Relaxed point defects in YPd3 (Pm-3m)

Each is one defect in a periodic cell, named by the atoms that it adds and removes. Nearby atoms may have rearranged, and its site needn't be the most stable one. Unless it was free, the lattice is the bulk crystal's, which may come from another functional.

One Pd vacancy (Pd35Y12), relaxed in r2SCAN:
47
Lattice="4.0953 8.1906 4.0953 4.0953 4.0953 -8.1906 -8.1906 4.0953 4.0953" pbc="T T T"
Y 4.091 4.149 -8.135
Y 4.1 8.137 -4.151
Pd 2.043 2.063 -4.102
Pd 2.026 6.136 -4.106
Pd -2.051 6.159 -4.084
Y 0 8.191 -4.095
Pd 6.143 10.238 -4.095
Pd 4.096 6.144 -2.075
Pd 2.057 8.179 -2.062
Pd 4.084 10.21 -2.069
Pd -0.001 2.047 -2.021
Pd -2.044 4.095 -2.027
Pd 2.048 4.095 -2.048
Pd 0.004 6.114 -2.021
Pd -4.098 6.172 -2.046
Pd -2.026 8.2 -2.041
Pd 0 10.239 -2.046
Pd -2.019 12.281 -2.046
Pd 2.048 12.286 -2.048
Pd 6.115 12.291 -2.05
Y -4.097 8.242 -0.05
Pd -2.048 6.143 0
Pd 2.052 6.127 0.006
Y 0.023 8.176 0.006
Y 4.095 8.191 0
Pd -2.022 10.237 -0.012
Pd 2.049 10.232 0.003
Y 0.017 12.3 0.01
Y 4.076 12.274 0.007
Y 0.002 4.044 0.05
Pd -2.069 4.086 2.041
Pd 0.002 6.114 2.046
Pd -4.099 6.172 2.021
Pd -2.051 8.191 2.027
Pd 0 10.238 2.048
Pd -2.057 12.288 2.03
Pd -6.153 4.107 2.062
Pd 2.057 8.189 2.065
Pd -6.121 6.15 4.106
Pd -2.044 6.126 4.084
Y -4.076 8.202 4.088
Y -0.017 8.177 4.085
Pd -2.049 10.244 4.092
Pd 2.022 10.239 4.107
Y -0.023 12.301 4.089
Pd 0 10.238 6.142
Pd -4.084 10.267 6.164
